Relaxed point defects in MgGeO3 (Pbca)

Each is one defect in a periodic cell, named by the atoms that it adds and removes. Nearby atoms may have rearranged, and its site needn't be the most stable one. Unless it was free, the lattice is the bulk crystal's, which may come from another functional.

One O vacancy (Ge32Mg32O95), loosely relaxed in r2SCAN:
159
Lattice="-5.3437 0 8.9467 5.3437 0 8.9467 0 18.8519 0" pbc="T T T"
Mg 0.823 2.344 1.423
O 0.072 12.778 1.42
Ge -0.081 14.537 1.488
O 0.701 17.817 1.583
O 0.854 5.817 1.856
O -0.716 8.377 2.907
O 1.702 1.25 3.03
Ge 1.02 8.911 3.048
O 0.957 10.667 3.03
Mg -0.823 11.75 3.037
Ge 1.651 18.346 3.045
O -0.089 3.375 3.059
Ge -0.212 5.12 3.103
O 2.509 3.532 4.337
O 0.161 13.055 4.264
Mg -1.817 7.142 4.385
O 1.773 8.111 4.378
O -2.265 15.37 4.432
O 0.922 17.562 4.397
Mg -0.834 16.717 4.518
O -0.89 1.318 4.595
Mg 0.86 2.319 4.583
O -0.175 5.914 4.64
O -1.773 10.784 4.568
Mg 1.801 11.756 4.558
Ge 0.189 13.796 5.834
Mg -3.454 16.484 5.845
Ge -2.881 4.335 5.865
Ge 2.464 4.336 5.869
O -2.763 6.078 5.909
O 2.58 6.079 5.914
Mg 0.815 7.122 5.892
O -0.973 8.221 5.931
Ge -1.033 9.981 5.903
O 0.1 15.54 5.946
Mg 1.874 16.543 5.91
Ge -1.663 0.582 5.951
O 0.703 10.509 6.038
O -1.731 17.67 5.996
O -3.4 1.075 6.072
O 1.97 1.067 6.062
O 0.86 3.633 6.336
O -3.533 13.072 6.289
O 1.785 13.071 6.307
O -1.814 3.632 7.112
O 3.532 3.636 7.115
O -0.872 13.063 7.064
O -0.706 1.085 7.412
O -1.969 10.507 7.373
O 3.376 10.505 7.377
Ge -4.321 0.514 7.546
Ge 1.033 0.547 7.536
O -0.094 6.078 7.524
Mg -1.856 7.124 7.538
Mg 3.486 7.122 7.537
O -3.642 8.216 7.49
O 1.697 8.219 7.495
Ge -3.705 9.976 7.506
Ge 1.641 9.979 7.511
O -2.608 15.489 7.496
O 2.758 15.503 7.517
O -4.382 17.61 7.515
O 0.955 17.644 7.51
Ge -0.21 4.335 7.581
Ge -2.475 13.743 7.555
Ge 2.86 13.757 7.555
Mg -0.838 16.537 7.589
O -2.845 5.916 8.797
O 2.496 5.914 8.798
O -4.452 10.763 8.841
O 0.887 10.771 8.844
O 0.161 15.328 8.811
O -3.563 1.324 8.869
O 1.789 1.337 8.867
Mg -1.815 2.319 8.877
Mg 3.53 2.332 8.862
Mg 4.485 11.743 8.863
Mg -0.857 11.753 8.86
O -5.261 15.327 8.874
Mg -4.486 7.146 9.043
Mg 0.853 7.144 9.047
O 4.446 8.108 9.05
Mg 1.804 16.547 9.043
O 3.553 17.553 9.044
O -0.166 3.535 9.115
O 5.181 3.544 9.112
O -0.899 8.12 9.05
O -2.491 12.978 9.102
O 2.834 12.977 9.099
Mg -3.591 16.491 9.087
O -1.822 17.499 9.094
Ge -2.884 5.122 10.334
Ge 2.457 5.119 10.335
O -0.969 1.228 10.413
O 4.376 1.257 10.412
Mg 0.822 2.327 10.375
O -2.759 3.377 10.391
O 2.582 3.375 10.394
Ge -1.654 8.918 10.381
Ge 3.688 8.899 10.38
O -1.717 10.675 10.399
O 3.622 10.653 10.392
Mg -3.514 11.794 10.351
Mg 1.849 11.767 10.362
O 0.09 12.805 10.387
Ge 0.213 14.548 10.362
Ge -1.036 18.32 10.393
Ge 4.319 18.356 10.362
O -3.386 8.381 10.523
O 1.953 8.369 10.523
O 0.705 17.801 10.515
O 0.851 5.812 10.801
O 1.821 15.277 10.797
O -3.785 15.245 10.96
O -0.952 15.252 11.526
O -1.816 5.812 11.584
O 3.524 5.813 11.584
Ge 3.122 14.544 11.825
O 3.417 17.768 11.837
O -0.716 8.386 11.853
O -1.962 17.815 11.878
O 1.723 1.205 11.981
Mg -1.849 2.332 12.024
Mg 3.494 2.333 12.022
O -0.083 3.366 12.003
Ge 1.021 8.913 11.993
O 0.965 10.67 11.962
Mg -0.836 11.764 12
O -2.599 12.799 11.983
O 2.769 12.815 11.957
Ge -2.553 14.545 12.048
Ge 1.665 18.296 11.982
Ge -0.212 5.113 12.05
O 2.509 3.517 13.287
Mg -1.816 7.141 13.331
O 1.776 8.119 13.326
O 0.146 12.955 13.251
Mg -0.859 16.534 13.324
O 0.921 17.49 13.312
O -0.888 1.326 13.533
Mg 0.862 2.302 13.529
O -1.796 10.764 13.517
Mg 1.827 11.786 13.478
O -0.173 5.914 13.583
O -2.498 15.323 13.599
Mg 0.816 7.123 14.837
Ge -1.033 9.979 14.849
Ge 0.186 13.738 14.786
O 0.118 15.486 14.845
Ge -1.638 0.535 14.869
O -0.972 8.219 14.877
O -1.689 17.629 14.882
O 0.703 10.507 14.982
O 0.856 3.64 15.275
O -0.88 13.055 16.035
O -0.708 1.061 16.346
Ge -0.206 4.341 16.523
O -0.091 6.083 16.466
Mg -0.816 16.525 16.49

Ga in place of one Mg atom (GaGe32Mg31O96, charge +1), relaxed in r2SCAN:
160
Lattice="-5.3437 0 8.9467 5.3437 0 8.9467 0 18.8519 0" pbc="T T T"
Ga 0.806 2.337 1.397
O 0.09 12.79 1.431
Ge 0.207 14.531 1.381
O 0.712 17.804 1.546
O 0.851 5.792 1.819
O -0.863 15.247 2.617
O 1.658 1.256 2.939
O -0.704 8.349 2.897
O -0.062 3.339 2.969
Ge 1.028 8.893 3.04
O 0.969 10.648 3.015
Ge 1.638 18.319 3.019
Ge -0.206 5.108 3.073
Mg -0.819 11.748 3.059
O 2.491 3.503 4.332
O 0.171 12.955 4.312
Mg -1.81 7.128 4.377
O 1.775 8.083 4.367
Mg -0.855 16.541 4.378
O 0.884 17.571 4.373
O -0.898 1.348 4.572
Mg 0.856 2.301 4.597
O -0.163 5.854 4.629
O -1.779 10.742 4.564
Mg 1.816 11.728 4.562
O -2.505 15.343 4.615
Ge 0.212 13.747 5.849
Ge -1.64 0.533 5.903
Ge -2.867 4.324 5.857
Ge 2.467 4.319 5.864
O -2.756 6.064 5.904
O 2.59 6.057 5.906
Mg 0.824 7.105 5.884
O -0.96 8.194 5.919
Ge -1.022 9.957 5.899
O 0.091 15.495 5.896
Mg -3.489 16.522 5.882
Mg 1.852 16.526 5.884
O -1.704 17.633 5.918
O 1.964 1.058 6.04
O 0.713 10.484 6.038
O -3.368 1.081 6.088
O -3.524 13.049 6.312
O 1.819 13.052 6.312
O 0.872 3.609 6.351
O -1.805 3.614 7.1
O 3.547 3.621 7.114
O -0.851 13.052 7.1
O -0.707 1.062 7.377
O -1.957 10.482 7.373
O 3.384 10.486 7.376
Ge -4.334 0.53 7.522
Ge 1.026 0.525 7.515
O -0.085 6.067 7.511
Mg -1.846 7.119 7.526
Mg 3.493 7.113 7.536
O -3.635 8.201 7.487
O 1.707 8.199 7.487
Ge -3.694 9.963 7.511
Ge 1.648 9.96 7.512
O -2.581 15.49 7.509
O 2.76 15.491 7.516
Mg -0.821 16.524 7.528
O -4.372 17.633 7.504
O 0.967 17.624 7.487
Ge -0.207 4.329 7.578
Ge -2.459 13.743 7.561
Ge 2.882 13.744 7.565
Mg -1.798 2.295 8.834
Mg 3.493 2.309 8.827
O -2.838 5.884 8.773
O 2.5 5.89 8.783
O -4.449 10.744 8.849
O 0.892 10.744 8.849
O -5.179 15.34 8.798
O 0.16 15.341 8.796
O 1.769 1.326 8.851
O -3.618 1.359 8.891
Mg -0.855 11.73 8.854
Mg 4.487 11.727 8.854
Mg 0.863 7.14 9.036
Mg -4.478 7.151 9.034
O -0.896 8.094 9.046
O 4.45 8.098 9.045
Mg -3.519 16.523 9.032
Mg 1.813 16.538 9.034
O -1.793 17.555 9.033
O 3.554 17.564 9.025
O -0.197 3.537 9.122
O 5.185 3.488 9.113
O -2.502 12.955 9.1
O 2.841 12.953 9.103
Ge -2.879 5.122 10.317
Ge 2.457 5.105 10.321
Ge 0.207 14.535 10.328
O -0.986 1.238 10.399
O 4.441 1.251 10.382
Mg 0.811 2.326 10.363
O -2.838 3.346 10.37
O 2.588 3.357 10.372
Ge -1.643 8.896 10.378
Ge 3.699 8.895 10.377
O -1.704 10.651 10.401
O 3.641 10.651 10.403
Mg -3.49 11.748 10.357
Mg 1.852 11.747 10.358
O 0.089 12.792 10.378
Ge -1.029 18.327 10.371
Ge 4.324 18.315 10.366
O -3.376 8.352 10.518
O 1.966 8.358 10.517
O 0.705 17.807 10.512
O 0.857 5.801 10.795
O -3.534 15.242 10.796
O 1.81 15.244 10.793
O -1.819 5.769 11.581
O 3.53 5.785 11.573
O -0.863 15.247 11.567
O -0.707 8.352 11.846
O 3.39 17.831 11.842
O -1.969 17.83 11.853
O 1.706 1.232 11.964
Mg -1.842 2.32 12.021
Mg 3.47 2.327 12.012
O -0.092 3.359 11.992
Ge -0.198 5.105 12.049
Ge 1.027 8.893 11.986
O 0.967 10.65 11.962
Mg -0.819 11.747 12.006
O -2.582 12.791 11.986
O 2.762 12.792 11.985
Ge -2.463 14.533 12.035
Ge 2.88 14.534 12.033
Ge 1.641 18.323 11.985
O 2.506 3.526 13.268
Mg -1.808 7.135 13.332
O 1.78 8.092 13.316
O 0.168 12.955 13.261
Mg -0.851 16.538 13.328
O 0.892 17.547 13.328
O -0.896 1.326 13.522
Mg 0.859 2.304 13.517
O -1.78 10.74 13.513
Mg 1.816 11.728 13.507
O -0.172 5.889 13.589
O -2.509 15.346 13.563
Mg 0.825 7.116 14.832
Ge 0.211 13.744 14.8
Ge -1.645 0.523 14.851
O -0.963 8.197 14.879
Ge -1.024 9.959 14.851
O 0.092 15.491 14.852
O -1.7 17.623 14.876
O 0.712 10.485 14.985
O 0.878 3.607 15.286
O -0.853 13.051 16.05
O -0.714 1.069 16.327
Ge -0.192 4.319 16.509
O -0.082 6.054 16.48
Mg -0.821 16.517 16.476

Ga in place of one Mg atom (GaGe32Mg31O96, charge +1), relaxed in HSE06:
160
Lattice="-5.3437 0 8.9467 5.3437 0 8.9467 0 18.8519 0" pbc="T T T"
Ga 0.801 2.331 1.391
O 0.094 12.798 1.428
Ge 0.212 14.534 1.38
O 0.704 17.803 1.559
O 0.85 5.78 1.827
O -0.864 15.235 2.61
O 1.651 1.252 2.936
O -0.694 8.351 2.885
O -0.064 3.345 2.965
Ge 1.031 8.894 3.04
O 0.972 10.643 3.016
Ge 1.633 18.321 3.018
Ge -0.209 5.108 3.075
Mg -0.816 11.748 3.062
O 2.488 3.498 4.343
O 0.174 12.951 4.32
Mg -1.81 7.129 4.377
O 1.773 8.083 4.363
Mg -0.852 16.542 4.377
O 0.886 17.574 4.368
O -0.902 1.35 4.581
Mg 0.855 2.298 4.597
O -0.166 5.855 4.621
O -1.778 10.74 4.567
Mg 1.818 11.728 4.563
O -2.5 15.347 4.606
Ge 0.217 13.747 5.847
Ge -1.638 0.532 5.905
Ge -2.871 4.323 5.857
Ge 2.465 4.315 5.866
O 2.586 6.048 5.906
O -2.76 6.056 5.903
Mg 0.822 7.105 5.881
O -0.962 8.2 5.918
Ge -1.025 9.957 5.898
O 0.096 15.489 5.893
Mg -3.485 16.522 5.878
Mg 1.856 16.526 5.879
O -1.701 17.638 5.917
O -3.359 1.08 6.106
O 1.973 1.058 6.053
O 0.703 10.481 6.051
O -3.525 13.062 6.319
O 1.818 13.066 6.319
O 0.875 3.62 6.36
O -1.803 3.626 7.093
O 3.549 3.633 7.113
O -0.852 13.065 7.091
O -0.698 1.062 7.365
O -1.966 10.479 7.36
O 3.374 10.483 7.363
Ge -4.334 0.528 7.525
Ge 1.029 0.523 7.515
O -0.089 6.059 7.513
Mg -1.848 7.12 7.53
Mg 3.49 7.114 7.539
O -3.637 8.206 7.488
O 1.705 8.205 7.488
Ge -3.697 9.963 7.511
Ge 1.645 9.96 7.513
O -2.577 15.484 7.51
O 2.765 15.484 7.517
Mg -0.817 16.524 7.531
O -4.369 17.639 7.506
O 0.97 17.63 7.487
Ge -0.211 4.327 7.58
Ge -2.455 13.742 7.561
Ge 2.886 13.743 7.566
O 1.766 1.326 8.846
Mg -1.798 2.293 8.833
Mg 3.491 2.307 8.827
O -2.84 5.886 8.782
O 2.497 5.892 8.792
O -4.448 10.741 8.845
O 0.894 10.742 8.845
O -5.176 15.343 8.806
O 0.164 15.345 8.805
O -3.623 1.359 8.888
Mg -0.853 11.729 8.852
Mg 4.489 11.727 8.853
Mg 0.862 7.142 9.036
Mg -4.478 7.154 9.035
O 4.448 8.099 9.05
Mg -3.517 16.523 9.032
Mg 1.815 16.539 9.033
O -1.791 17.558 9.036
O 3.556 17.567 9.029
O -0.202 3.536 9.115
O 5.185 3.481 9.106
O -0.898 8.094 9.051
O 2.844 12.949 9.093
O -2.499 12.951 9.09
Ge -2.886 5.122 10.317
Ge 2.451 5.107 10.321
Ge 0.21 14.537 10.326
O -0.99 1.234 10.398
O 4.44 1.247 10.382
Mg 0.807 2.327 10.36
O -2.853 3.351 10.368
O 2.584 3.365 10.37
Ge -1.639 8.897 10.378
Ge 3.703 8.896 10.378
O -1.701 10.646 10.399
O 3.644 10.645 10.401
Mg -3.487 11.749 10.353
Mg 1.855 11.748 10.354
O 0.093 12.8 10.376
Ge -1.033 18.328 10.37
Ge 4.324 18.316 10.363
O -3.366 8.354 10.531
O 1.977 8.359 10.529
O 0.695 17.811 10.524
O 0.857 5.788 10.804
O -3.534 15.23 10.801
O 1.809 15.232 10.799
O -1.819 5.753 11.573
O 3.531 5.771 11.565
O -0.864 15.235 11.56
O -0.696 8.353 11.833
O -1.98 17.834 11.839
O 3.381 17.836 11.825
O 1.704 1.228 11.965
Mg -1.845 2.318 12.026
Mg 3.467 2.327 12.017
O -0.098 3.365 11.994
Ge 1.031 8.894 11.986
O 0.969 10.643 11.963
Mg -0.816 11.748 12.009
O -2.578 12.799 11.988
O 2.766 12.799 11.987
Ge -2.459 14.535 12.036
Ge 2.883 14.536 12.033
Ge 1.638 18.324 11.984
Ge -0.203 5.106 12.05
O 2.502 3.523 13.277
Mg -1.809 7.137 13.333
O 1.778 8.092 13.31
O 0.171 12.951 13.27
Mg -0.849 16.538 13.327
O 0.895 17.549 13.323
O -0.898 1.325 13.527
Mg 0.857 2.303 13.518
O -1.779 10.737 13.516
Mg 1.817 11.728 13.508
O -0.176 5.892 13.58
O -2.505 15.35 13.554
Mg 0.823 7.116 14.828
Ge 0.216 13.743 14.798
O 0.097 15.485 14.849
Ge -1.643 0.521 14.851
O -0.965 8.203 14.879
Ge -1.027 9.959 14.85
O -1.696 17.629 14.875
O 0.702 10.482 14.998
O 0.88 3.618 15.295
O -0.854 13.064 16.042
O -0.706 1.069 16.313
Ge -0.194 4.316 16.512
O -0.086 6.045 16.486
Mg -0.817 16.517 16.48

Ga in place of one Mg atom (GaGe32Mg31O96, atomic moments summing to 0.6 μB), relaxed in HSE06:
160
Lattice="-5.3437 0 8.9467 5.3437 0 8.9467 0 18.8519 0" pbc="T T T"
Ga 0.809 2.321 1.395
O 0.092 12.794 1.428
Ge 0.208 14.533 1.378
O 0.715 17.793 1.555
O 0.857 5.796 1.831
O -0.864 15.222 2.616
O 1.66 1.253 2.943
O -0.696 8.361 2.889
O -0.063 3.349 2.977
Ge 1.032 8.894 3.04
O 0.971 10.644 3.016
Ge 1.641 18.317 3.025
Ge -0.206 5.109 3.075
Mg -0.817 11.751 3.06
O 2.492 3.507 4.338
O 0.172 12.944 4.326
Mg -1.812 7.123 4.378
O 1.777 8.094 4.366
Mg -0.86 16.555 4.379
O 0.884 17.554 4.369
O -0.897 1.346 4.577
Mg 0.859 2.291 4.593
O -0.164 5.877 4.615
O -1.777 10.743 4.569
Mg 1.817 11.729 4.562
O -2.503 15.333 4.613
Ge -1.647 0.535 5.904
Ge -2.868 4.322 5.853
Ge 2.469 4.315 5.865
O -2.758 6.061 5.902
O 2.587 6.054 5.905
Mg 0.822 7.1 5.882
O -0.962 8.204 5.919
Ge -1.026 9.958 5.898
Ge 0.214 13.748 5.85
O 0.092 15.485 5.895
Mg -3.49 16.534 5.877
Mg 1.852 16.537 5.879
O -1.705 17.632 5.921
O 1.957 1.057 6.039
O 0.703 10.482 6.05
O -3.375 1.078 6.08
O -3.53 13.054 6.322
O 1.813 13.056 6.321
O 0.873 3.629 6.351
O -1.804 3.634 7.098
O 3.546 3.641 7.119
O -0.858 13.056 7.088
O -0.711 1.06 7.375
O -1.967 10.481 7.36
O 3.374 10.484 7.363
Ge -4.337 0.531 7.521
Ge 1.023 0.528 7.513
O -0.088 6.064 7.515
Mg -1.847 7.113 7.529
Mg 3.491 7.105 7.538
O -3.636 8.209 7.488
O 1.706 8.207 7.489
Ge -3.698 9.963 7.511
Ge 1.644 9.96 7.512
O -2.58 15.483 7.512
O 2.761 15.481 7.516
Mg -0.821 16.537 7.533
O -4.376 17.631 7.497
O 0.966 17.626 7.487
Ge -0.208 4.326 7.579
Ge -2.457 13.746 7.559
Ge 2.884 13.745 7.562
O 1.767 1.325 8.848
Mg -1.796 2.284 8.835
Mg 3.498 2.299 8.83
O -2.837 5.902 8.79
O 2.498 5.906 8.8
O -4.448 10.744 8.843
O 0.894 10.745 8.843
O -5.177 15.331 8.798
O 0.163 15.333 8.799
O -3.614 1.358 8.889
Mg -0.854 11.73 8.852
Mg 4.489 11.729 8.853
Mg -4.481 7.144 9.034
Mg 0.86 7.134 9.037
O -0.894 8.104 9.048
O 4.451 8.107 9.046
Mg -3.525 16.543 9.031
Mg 1.809 16.553 9.033
O -1.788 17.547 9.04
O 3.556 17.549 9.033
O -0.198 3.542 9.118
O 5.187 3.492 9.115
O -2.5 12.943 9.084
O 2.843 12.941 9.086
Ge -2.879 5.122 10.322
Ge 2.457 5.106 10.326
Ge 0.207 14.535 10.325
O -0.982 1.233 10.4
O 4.436 1.249 10.388
Mg 0.811 2.32 10.359
O -2.835 3.355 10.37
O 2.585 3.367 10.37
Ge -1.639 8.897 10.378
Ge 3.703 8.896 10.377
O -1.702 10.647 10.399
O 3.643 10.646 10.401
Mg -3.488 11.752 10.354
Mg 1.854 11.75 10.354
O 0.091 12.795 10.375
Ge -1.027 18.324 10.374
Ge 4.326 18.313 10.367
O -3.368 8.363 10.527
O 1.974 8.367 10.526
O 0.707 17.8 10.516
O 0.863 5.8 10.806
O -3.534 15.218 10.794
O 1.809 15.219 10.792
O -1.814 5.775 11.576
O 3.537 5.791 11.564
O -0.863 15.221 11.566
O -0.698 8.362 11.837
O -1.964 17.816 11.849
O 3.387 17.816 11.839
O 1.706 1.228 11.962
Mg -1.842 2.313 12.025
Mg 3.474 2.319 12.017
O -0.094 3.367 11.995
Ge -0.202 5.105 12.047
Ge 1.031 8.894 11.986
O 0.969 10.644 11.963
Mg -0.817 11.751 12.008
O -2.579 12.795 11.987
O 2.764 12.795 11.986
Ge -2.463 14.534 12.036
Ge 2.88 14.535 12.034
Ge 1.645 18.322 11.984
O 2.503 3.533 13.266
Mg -1.811 7.128 13.333
O 1.781 8.101 13.314
O 0.17 12.943 13.275
Mg -0.856 16.554 13.327
O 0.893 17.538 13.318
O -0.893 1.322 13.522
Mg 0.861 2.294 13.517
O -1.778 10.74 13.517
Mg 1.817 11.73 13.507
O -0.171 5.904 13.574
O -2.507 15.337 13.56
Ge -1.651 0.526 14.849
Mg 0.824 7.109 14.83
Ge -1.028 9.959 14.85
Ge 0.213 13.746 14.8
O 0.093 15.482 14.847
O -0.965 8.205 14.877
O -1.702 17.624 14.876
O 0.702 10.483 14.997
O 0.876 3.628 15.283
O -0.859 13.054 16.038
O -0.722 1.066 16.324
Ge -0.191 4.317 16.516
O -0.084 6.054 16.481
Mg -0.821 16.528 16.479

Ga in place of one Mg atom (GaGe32Mg31O96, charge -1), relaxed in HSE06:
160
Lattice="-5.3437 0 8.9467 5.3437 0 8.9467 0 18.8519 0" pbc="T T T"
Ga 0.806 2.313 1.396
O 0.09 12.788 1.429
Ge 0.206 14.529 1.375
O 0.723 17.781 1.552
O 0.853 5.806 1.831
O -0.864 15.21 2.617
O 1.661 1.248 2.947
O -0.707 8.369 2.895
O -0.07 3.349 2.985
Ge 1.026 8.891 3.041
O 0.968 10.644 3.017
Ge 1.647 18.31 3.031
Ge -0.21 5.109 3.078
Mg -0.819 11.747 3.059
O 2.491 3.509 4.332
O 0.17 12.939 4.328
Mg -1.818 7.119 4.379
O 1.778 8.107 4.374
Mg -0.868 16.561 4.382
O 0.883 17.528 4.365
O -0.9 1.338 4.573
Mg 0.854 2.288 4.589
O -0.168 5.897 4.613
O -1.779 10.749 4.572
Mg 1.814 11.725 4.562
O -2.503 15.317 4.621
Ge -2.875 4.319 5.849
Ge -1.662 0.535 5.901
Ge 2.467 4.312 5.862
O -2.762 6.064 5.901
O 2.582 6.057 5.905
Mg 0.82 7.096 5.884
O -0.966 8.206 5.921
Ge -1.028 9.958 5.9
Ge 0.212 13.746 5.852
O 0.088 15.479 5.898
Mg -3.493 16.539 5.878
Mg 1.848 16.539 5.88
O -1.71 17.625 5.925
O 1.933 1.049 6.025
O 0.702 10.485 6.049
O -3.398 1.071 6.059
O 0.863 3.632 6.34
O -3.535 13.048 6.327
O 1.808 13.048 6.326
O -1.814 3.635 7.101
O 3.536 3.642 7.127
O -0.863 13.049 7.087
O -0.733 1.052 7.383
O -1.969 10.484 7.362
O 3.372 10.486 7.364
Ge -4.351 0.532 7.517
Ge 1.008 0.529 7.51
O -0.092 6.066 7.515
Mg -1.85 7.108 7.529
Mg 3.489 7.1 7.537
O -3.638 8.21 7.488
O 1.704 8.208 7.489
Ge -3.7 9.962 7.511
Ge 1.642 9.959 7.512
O -2.583 15.479 7.514
O 2.758 15.476 7.516
Mg -0.824 16.541 7.534
O -4.383 17.623 7.492
O 0.961 17.62 7.487
Ge -0.213 4.323 7.578
Ge -2.46 13.745 7.56
Ge 2.883 13.743 7.562
O 1.762 1.319 8.848
Mg -1.802 2.278 8.836
Mg 3.494 2.289 8.831
O -2.839 5.915 8.793
O 2.496 5.917 8.804
O -4.45 10.75 8.841
O 0.892 10.75 8.841
O -5.175 15.315 8.79
O 0.163 15.319 8.792
O -3.615 1.353 8.887
Mg -0.858 11.726 8.852
Mg 4.485 11.724 8.853
Mg -4.488 7.135 9.034
Mg 0.854 7.127 9.037
O -0.893 8.115 9.042
O 4.45 8.117 9.04
Mg -3.533 16.555 9.032
Mg 1.802 16.561 9.034
O -1.785 17.528 9.048
O 3.556 17.524 9.042
O -0.201 3.54 9.119
O 5.182 3.496 9.124
O -2.501 12.938 9.084
O 2.842 12.936 9.085
Ge -2.882 5.12 10.322
Ge 2.455 5.105 10.327
Ge 0.205 14.531 10.323
O -0.982 1.227 10.401
O 4.427 1.242 10.39
Mg 0.807 2.316 10.359
O -2.831 3.354 10.371
O 2.578 3.365 10.368
Ge -1.646 8.893 10.377
Ge 3.697 8.892 10.377
O -1.704 10.647 10.399
O 3.64 10.646 10.4
Mg -3.49 11.747 10.355
Mg 1.853 11.747 10.355
O 0.09 12.79 10.375
Ge -1.022 18.317 10.377
Ge 4.328 18.305 10.37
O -3.379 8.371 10.521
O 1.963 8.374 10.52
O 0.716 17.788 10.511
O 0.857 5.807 10.802
O -3.534 15.205 10.791
O 1.809 15.207 10.791
O -1.819 5.79 11.58
O 3.53 5.803 11.566
O -0.863 15.208 11.569
O -0.708 8.37 11.842
O -1.952 17.799 11.857
O 3.394 17.8 11.851
O 1.704 1.225 11.959
Mg -1.846 2.309 12.022
Mg 3.471 2.315 12.016
O -0.099 3.366 11.993
Ge -0.208 5.104 12.044
Ge 1.025 8.891 11.987
O 0.966 10.645 11.963
Mg -0.819 11.747 12.007
O -2.581 12.789 11.988
O 2.762 12.79 11.986
Ge -2.466 14.53 12.039
Ge 2.878 14.53 12.037
Ge 1.65 18.317 11.984
O 2.496 3.536 13.258
Mg -1.817 7.121 13.333
O 1.78 8.113 13.321
O 0.17 12.938 13.276
Mg -0.864 16.563 13.326
O 0.893 17.52 13.312
O -0.896 1.315 13.517
Mg 0.856 2.287 13.516
O -1.78 10.746 13.52
Mg 1.814 11.726 13.508
O -0.171 5.913 13.569
O -2.506 15.321 13.568
Ge -1.667 0.527 14.845
Mg 0.821 7.103 14.831
Ge -1.03 9.958 14.85
Ge 0.211 13.744 14.8
O 0.09 15.478 14.845
O -0.967 8.206 14.876
O -1.708 17.618 14.876
O 0.7 10.486 14.996
O 0.865 3.631 15.273
O -0.864 13.048 16.034
O -0.747 1.058 16.331
Ge -0.195 4.316 16.521
O -0.088 6.06 16.477
Mg -0.824 16.533 16.479

Sc in place of one Mg atom (Ge32Mg31O96Sc, charge +1), relaxed in r2SCAN:
160
Lattice="-5.3437 0 8.9467 5.3437 0 8.9467 0 18.8519 0" pbc="T T T"
Sc 0.813 2.318 1.388
O 0.088 12.79 1.433
Ge 0.206 14.531 1.382
O 0.707 17.826 1.56
O 0.861 5.778 1.83
O -0.868 15.245 2.616
O -0.702 8.355 2.901
O 1.709 1.214 3.028
O -0.095 3.369 3.038
Ge 1.03 8.899 3.042
O 0.967 10.653 3.015
Ge -0.207 5.131 3.099
Mg -0.821 11.748 3.06
Ge 1.646 18.288 3.05
O 2.486 3.514 4.308
O 0.168 12.954 4.313
Mg -1.812 7.147 4.386
O 1.781 8.097 4.372
Mg -0.861 16.521 4.386
O 0.877 17.538 4.39
O -0.891 1.328 4.553
Mg 0.858 2.295 4.615
O -0.165 5.894 4.644
O -1.781 10.747 4.567
Mg 1.814 11.73 4.562
O -2.509 15.325 4.62
Ge 2.451 4.336 5.834
Ge -1.636 0.518 5.883
Ge -2.87 4.334 5.858
O -2.757 6.074 5.908
O 2.588 6.072 5.902
Mg 0.826 7.128 5.891
O -0.963 8.208 5.928
Ge -1.024 9.969 5.905
Ge 0.208 13.738 5.853
O 0.085 15.483 5.906
Mg -3.492 16.508 5.88
Mg 1.849 16.51 5.893
O -1.707 17.618 5.92
O -3.368 1.064 6.027
O 1.968 1.058 6.049
O 0.712 10.489 6.04
O 0.862 3.623 6.324
O -3.528 13.044 6.317
O 1.816 13.043 6.315
O -1.801 3.626 7.097
O 3.527 3.621 7.076
O -0.856 13.043 7.102
O -0.703 1.058 7.353
O -1.96 10.49 7.378
O 3.383 10.491 7.379
Ge -4.317 0.511 7.466
Ge 1.024 0.513 7.512
O -0.08 6.078 7.514
Mg -1.843 7.131 7.528
Mg 3.491 7.128 7.536
O -3.635 8.209 7.49
O 1.709 8.208 7.491
Ge -3.697 9.969 7.513
Ge 1.647 9.968 7.515
O -2.585 15.486 7.51
O 2.756 15.481 7.515
Mg -0.825 16.517 7.532
O -4.374 17.617 7.488
O 0.963 17.613 7.49
Ge -0.201 4.341 7.567
Ge -2.462 13.74 7.565
Ge 2.879 13.736 7.566
O -3.55 1.328 8.802
O 1.758 1.318 8.848
Mg -1.756 2.295 8.81
Mg 3.47 2.308 8.804
O -2.833 5.907 8.778
O 2.507 5.895 8.784
O -5.178 15.338 8.799
O 0.155 15.331 8.797
O -4.452 10.747 8.853
O 0.889 10.746 8.852
Mg -0.858 11.73 8.857
Mg 4.486 11.729 8.858
Mg 0.867 7.144 9.04
Mg -4.478 7.152 9.036
O 4.453 8.101 9.049
Mg -3.523 16.526 9.033
Mg 1.806 16.525 9.035
O -1.794 17.548 9.035
O 3.549 17.53 9.029
O -0.158 3.533 9.099
O 5.168 3.519 9.055
O -0.891 8.099 9.051
O -2.504 12.957 9.106
O 2.84 12.951 9.106
Ge -2.848 5.149 10.324
Ge 2.466 5.111 10.324
Ge 0.202 14.528 10.33
O -0.984 1.232 10.397
O 4.348 1.209 10.375
Mg 0.818 2.325 10.363
O -2.742 3.383 10.357
O 2.598 3.362 10.369
Ge -1.643 8.899 10.38
Ge 3.701 8.897 10.381
O -1.707 10.653 10.404
O 3.64 10.652 10.405
Mg -3.492 11.749 10.359
Mg 1.851 11.747 10.36
O 0.086 12.787 10.381
Ge -1.031 18.32 10.373
Ge 4.297 18.282 10.379
O -3.375 8.353 10.522
O 1.968 8.361 10.519
O 0.702 17.8 10.515
O 0.865 5.804 10.798
O -3.539 15.248 10.802
O 1.805 15.238 10.794
O -1.801 5.799 11.594
O 3.532 5.802 11.577
O -0.865 15.238 11.571
O -0.705 8.361 11.85
O -1.962 17.802 11.855
O 3.372 17.801 11.858
O 1.696 1.228 11.964
Mg -1.82 2.317 12.031
Mg 3.454 2.329 12.022
O -0.081 3.366 11.993
Ge 1.028 8.899 11.986
O 0.966 10.654 11.962
Mg -0.821 11.748 12.007
O -2.585 12.79 11.985
O 2.76 12.787 11.983
Ge -2.467 14.531 12.037
Ge 2.875 14.528 12.031
Ge 1.631 18.319 11.992
Ge -0.187 5.112 12.057
O 2.501 3.536 13.269
Mg -1.802 7.148 13.333
O 1.779 8.103 13.318
O 0.168 12.952 13.262
Mg -0.855 16.528 13.33
O 0.883 17.538 13.333
O -0.884 1.324 13.527
Mg 0.863 2.308 13.515
O -1.782 10.746 13.514
Mg 1.815 11.73 13.508
O -0.166 5.892 13.599
O -2.511 15.336 13.568
Ge -1.644 0.519 14.848
Mg 0.827 7.131 14.834
Ge 0.208 13.738 14.801
O -0.964 8.207 14.88
Ge -1.025 9.968 14.853
O 0.086 15.483 14.852
O -1.706 17.619 14.875
O 0.711 10.491 14.987
O 0.874 3.612 15.276
O -0.855 13.045 16.052
O -0.701 1.062 16.318
Ge -0.225 4.347 16.458
O -0.087 6.077 16.465
Mg -0.824 16.507 16.474
